Relaxed crystal structures

ErNiAl (P-62m), relaxed in r2SCAN:
{"group": "P-62m", "cell": {"a": 6.931, "c": 3.773}, "sites": [["Er", "3f", 0.4175, 0, 0], ["Ni", "1a", 0, 0, 0], ["Ni", "2d", "1/3", "2/3", 0.5], ["Al", "3g", 0.7635, 0, 0.5]]}

ErNiIn (P-62m), relaxed in r2SCAN:
{"group": "P-62m", "cell": {"a": 7.374, "c": 3.706}, "sites": [["Er", "3f", 0.4103, 0, 0], ["Ni", "1a", 0, 0, 0], ["Ni", "2d", "1/3", "2/3", 0.5], ["In", "3g", 0.7444, 0, 0.5]]}

ErMgNi (P-62m), relaxed in r2SCAN:
{"group": "P-62m", "cell": {"a": 7.218, "c": 3.855}, "sites": [["Er", "3f", 0.4129, 0, 0], ["Ni", "1a", 0, 0, 0], ["Ni", "2d", "1/3", "2/3", 0.5], ["Mg", "3g", 0.7569, 0, 0.5]]}

ErScNi (I41/amd), relaxed in r2SCAN:
{"group": "I4_1/amd", "origin": 2, "cell": {"a": 8.739, "c": 12.51}, "sites": [["Er", "16g", 0.1884, 0.4384, 0.875], ["Sc", "8e", 0, 0.25, 0.064], ["Sc", "8d", 0, 0, 0.5], ["Ni", "16h", 0, 0.4175, 0.2937]]}

ScZrNi (P4/mbm), relaxed in r2SCAN:
{"group": "P4/mbm", "cell": {"a": 6.394, "c": 5.487}, "sites": [["Zr", "4g", 0.1725, 0.6725, 0], ["Sc", "4h", 0.6725, 0.1725, 0.5], ["Ni", "4e", 0, 0, 0.249]]}

NdErNi (Cmcm), relaxed in r2SCAN:
{"group": "Cmcm", "cell": {"a": 3.724, "b": 18.436, "c": 4.293}, "sites": [["Er", "4c", 0, 0.0705, 0.25], ["Nd", "4c", 0, 0.3086, 0.25], ["Ni", "4c", 0, 0.4604, 0.25]]}

ErScNi (Pnma), relaxed in r2SCAN:
{"group": "Pnma", "cell": {"a": 6.62, "b": 4.582, "c": 8.055}, "sites": [["Er", "4c", 0.0212, 0.25, 0.1717], ["Sc", "4c", 0.136, 0.25, 0.5808], ["Ni", "4c", 0.2527, 0.25, 0.9081]]}

ErScNi (Pnma), relaxed in BEEF-vdW:
{"group": "Pnma", "cell": {"a": 6.714, "b": 4.557, "c": 8.172}, "sites": [["Er", "4c", 0.0206, 0.25, 0.1735], ["Sc", "4c", 0.1383, 0.25, 0.5767], ["Ni", "4c", 0.2545, 0.25, 0.9034]]}

ErZrNi (Pnma), relaxed in BEEF-vdW:
{"group": "Pnma", "cell": {"a": 6.911, "b": 4.622, "c": 7.873}, "sites": [["Er", "4c", 0.0222, 0.25, 0.1726], ["Zr", "4c", 0.143, 0.25, 0.585], ["Ni", "4c", 0.2755, 0.25, 0.9079]]}

ErLuNi (Pnma), relaxed in r2SCAN:
{"group": "Pnma", "cell": {"a": 6.742, "b": 4.682, "c": 8.257}, "sites": [["Er", "4c", 0.0171, 0.25, 0.1678], ["Lu", "4c", 0.1402, 0.25, 0.583], ["Ni", "4c", 0.2426, 0.25, 0.9104]]}

NdScNi (Pnma), relaxed in BEEF-vdW:
{"group": "Pnma", "cell": {"a": 7.017, "b": 4.733, "c": 8.153}, "sites": [["Nd", "4c", 0.0319, 0.25, 0.173], ["Sc", "4c", 0.1322, 0.25, 0.5801], ["Ni", "4c", 0.2703, 0.25, 0.9074]]}

SrCaNi (Pnma), relaxed in r2SCAN:
{"group": "Pnma", "cell": {"a": 8.153, "b": 4.424, "c": 9.533}, "sites": [["Sr", "4c", 0.0184, 0.25, 0.1757], ["Ca", "4c", 0.149, 0.25, 0.5579], ["Ni", "4c", 0.2837, 0.25, 0.8671]]}

SrCaNi (Cmcm), relaxed in r2SCAN:
{"group": "Cmcm", "cell": {"a": 4.245, "b": 21.94, "c": 4.118}, "sites": [["Ca", "4c", 0, 0.0634, 0.25], ["Sr", "4c", 0, 0.3204, 0.25], ["Ni", "4c", 0, 0.4764, 0.25]]}

SrCaNi (Cmcm), relaxed in BEEF-vdW:
{"group": "Cmcm", "cell": {"a": 4.22, "b": 22.245, "c": 4.171}, "sites": [["Ca", "4c", 0, 0.0635, 0.25], ["Sr", "4c", 0, 0.32, 0.25], ["Ni", "4c", 0, 0.4724, 0.25]]}

ErScNi (Pm), relaxed in BEEF-vdW:
{"group": "Pm", "cell": {"a": 6.6, "b": 4.591, "c": 8.26, "beta": 90.08}, "sites": [["Sc", "1a", 0.0206, 0, 0.168], ["Sc", "1a", 0.5121, 0, 0.3241], ["Sc", "1a", 0.6392, 0, 0.9356], ["Sc", "1b", 0.3558, 0.5, 0.0894], ["Er", "1a", 0.1472, 0, 0.5801], ["Er", "1b", 0.983, 0.5, 0.8384], ["Er", "1b", 0.4895, 0.5, 0.6843], ["Er", "1b", 0.8508, 0.5, 0.4113], ["Ni", "1a", 0.2496, 0, 0.9183], ["Ni", "1a", 0.7321, 0, 0.6002], ["Ni", "1b", 0.7472, 0.5, 0.0937], ["Ni", "1b", 0.2724, 0.5, 0.402]]}

ErScNi (Pm), relaxed in r2SCAN:
{"group": "Pm", "cell": {"a": 6.528, "b": 4.596, "c": 8.142, "beta": 89.41}, "sites": [["Sc", "1a", 0.0206, 0, 0.168], ["Sc", "1a", 0.5148, 0, 0.328], ["Sc", "1a", 0.6398, 0, 0.9331], ["Sc", "1b", 0.3577, 0.5, 0.0942], ["Er", "1a", 0.1449, 0, 0.5866], ["Er", "1b", 0.9849, 0.5, 0.8439], ["Er", "1b", 0.4907, 0.5, 0.6833], ["Er", "1b", 0.8565, 0.5, 0.411], ["Ni", "1a", 0.2506, 0, 0.9226], ["Ni", "1a", 0.733, 0, 0.5969], ["Ni", "1b", 0.7489, 0.5, 0.0945], ["Ni", "1b", 0.274, 0.5, 0.4098]]}

ErScNi (P-62m), relaxed in r2SCAN:
{"group": "P-62m", "cell": {"a": 6.78, "c": 4.635}, "sites": [["Er", "3f", 0.403, 0, 0], ["Ni", "1a", 0, 0, 0], ["Ni", "2d", "1/3", "2/3", 0.5], ["Sc", "3g", 0.734, 0, 0.5]]}

ErMgNi (P-62m), no spin, relaxed in r2SCAN:
{"group": "P-62m", "cell": {"a": 7.219, "c": 3.855}, "sites": [["Er", "3f", 0.4129, 0, 0], ["Ni", "1a", 0, 0, 0], ["Ni", "2d", "1/3", "2/3", 0.5], ["Mg", "3g", 0.7569, 0, 0.5]]}

ErScNi (Pmc21), relaxed in r2SCAN:
{"group": "Pmc2_1", "cell": {"a": 4.565, "b": 8.176, "c": 6.553}, "sites": [["Sc", "2a", 0, 0.9118, 0.021], ["Sc", "2a", 0, 0.3237, 0.1501], ["Ni", "2a", 0, 0.6524, 0.2548], ["Er", "2b", 0.5, 0.5742, 0.9927], ["Er", "2b", 0.5, 0.1579, 0.8635], ["Ni", "2b", 0.5, 0.8349, 0.7748]]}
